Relaxed structures from a DFT study of the aqueous oxidation of the Si-H bond of SiH(GeH3)2-H (a cluster model of SiGe) by HO2⁻; 3 further explicit waters, multistep oxidation

They can include metastable forms and fragments. Learned potentials proposed many of the starting structures.

The reactants' complex (2 Ge, 15 H, 5 O and 1 Si atoms, charge -1, singlet), relaxed in B3LYP-D4 in a continuum of water:
23
pbc="F F F"
Ge 2.019 -1.134 1.257
Si -0.102 -2.233 1.371
Ge -2.005 -0.798 1.195
H -0.184 -2.919 2.692
O 0.279 1.123 -1.196
O 1.593 1.48 -1.73
O 0.158 2.382 1.102
O -1.398 2.581 -2.606
O -0.172 -1.224 -2.306
H 2.017 0.183 2.059
H 2.432 -0.821 -0.194
H 3.111 -2.046 1.86
H -0.165 -3.288 0.324
H -1.993 0.244 2.332
H -2.075 -0.055 -0.15
H -3.293 -1.64 1.343
H 2.184 0.86 -1.268
H 0.587 1.795 1.741
H 0.206 1.879 0.228
H -0.744 2.04 -2.06
H -1.414 3.451 -2.182
H -0.022 -0.331 -1.863
H -1.018 -1.53 -1.949

The products' complex (2 Ge, 15 H, 5 O and 1 Si atoms, charge -1, singlet), relaxed in B3LYP-D4 in a continuum of water:
23
pbc="F F F"
Ge -0.092 2.372 -1.619
Si -0.935 0.199 -1.03
Ge -2.556 0.518 0.716
H 2.144 1.349 0.525
O 2.305 0.399 0.624
O 0.251 -0.797 -0.564
O 1.372 -0.682 3.048
O -0.247 -2.377 1.499
O 1.631 -2.199 -2.338
H 0.912 2.324 -2.799
H 0.662 3.024 -0.434
H -1.213 3.359 -2.029
H -1.685 -0.305 -2.226
H -3.751 1.396 0.266
H -1.935 1.214 1.951
H -3.152 -0.82 1.223
H -0.085 -1.802 0.689
H 1.767 -0.217 2.278
H 1.536 -0.04 0.147
H 0.756 -1.319 2.622
H -1.196 -2.288 1.677
H 2.403 -1.655 -2.549
H 1.11 -1.654 -1.677

An intermediate (2 Ge, 15 H, 5 O and 1 Si atoms, charge -1, singlet), relaxed in B3LYP-D4 in a continuum of water:
23
pbc="F F F"
Ge -1.047 -0.836 1.609
Si 0.231 -0.943 -0.432
Ge -0.929 -3.124 -1.097
H -0.251 -0.306 -1.693
O 1.029 0.668 0.124
O 2.017 1.139 -0.844
O 0.365 2.871 -2.226
O 2.421 0.557 2.468
O -0.658 2.796 0.33
H -0.845 -2.143 2.415
H -0.778 0.334 2.589
H -2.556 -0.782 1.262
H 1.555 -1.625 -0.492
H -0.45 -3.683 -2.487
H -2.488 -3.114 -1.291
H -0.739 -4.383 -0.177
H 1.476 1.741 -1.418
H -0.181 2.956 -1.409
H -0.192 2.38 -2.849
H 1.741 0.446 3.148
H 1.909 0.596 1.621
H -0.077 1.992 0.368
H -1.555 2.462 0.482
